Crystal record: TcCuF6 (R-3)

TcCuF6 was built from ReAgF6 (R-3; itself a constructed crystal) by replacing Re by Tc, then replacing Ag by Cu.

How was it computed?
VASP relaxed the cell in r2SCAN, with PBE PAW potentials (F, Cu, Tc_pv), a 520 eV cutoff, Gaussian smearing of 0.1 eV. A copy was also relaxed with PBEsol (Quantum ESPRESSO).

Computing times, on virtual CPUs of a shared Intel Xeon server
Method | k-points | One run
r2SCAN (VASP) | 9×9×9 | not given
PBEsol (Quantum ESPRESSO) | 9×9×9 | 4 min on 8 CPUs
SCAN+rVV10 (VASP) | 9×9×9 | not given
RPA@r2SCAN (VASP) | n/a | not given
One run is the wall time to compute the 8-atom cell from scratch, at fixed geometry with those k-points, plus any analysis of its bands, orbitals and charges, which differs between methods. The RPA's time for a cell covers about twenty starts of its program, on the primitive cell and several k-meshes, which count as one run.

The density of states is a broadened average over interpolated bands, and can be 20% or more from the value at the Fermi level itself. A review of the runs doubts the density of states, as the average over energy may be far from the value at the Fermi level itself, and can even change the other way.

Where are the atoms?
The crystal is trigonal (R-3). Its primitive cell in JSON:
{"lattice_angstrom": [[2.4591, 1.4198, 4.6357], [-2.4591, 1.4198, 4.6357], [0.0, -2.8395, 4.6357]], "species": ["F", "F", "F", "F", "F", "F", "Cu", "Tc"], "fractional": [[0.8918, 0.2599, 0.589], [0.1082, 0.7401, 0.411], [0.2599, 0.589, 0.8918], [0.7401, 0.411, 0.1082], [0.589, 0.8918, 0.2599], [0.411, 0.1082, 0.7401], [0.0, 0.0, 0.0], [0.5, 0.5, 0.5]]}

What does the calculation predict?
Method | Formation energy (eV/atom) | Volume per atom (Å³) | Density of states at E_F (states/eV per atom)
r2SCAN | −2.027 | 12.14 | 1.49
PBEsol | −1.813 | 12.41 | 1.52

It has no band gap in r2SCAN, and the states at the Fermi level are mainly Tc d and F p. PBEsol+DMFT in the program w2dynamics has no result, as its moments came out too far above those with which the cell was relaxed.

What is known of its stability?
At 0 K, the machine-learned potential PET-MAD-S 1.6 finds no imaginary vibration in a supercell of 64 atoms. The RPA's numerical error is about 5 meV per atom in a crystal with a clear gap and 15 in one without, or at times three times that, so it doesn't resolve smaller differences. In RPA@r2SCAN (VASP), at the r2SCAN geometry, this crystal's formation energy from the elements is −1.836 eV/atom.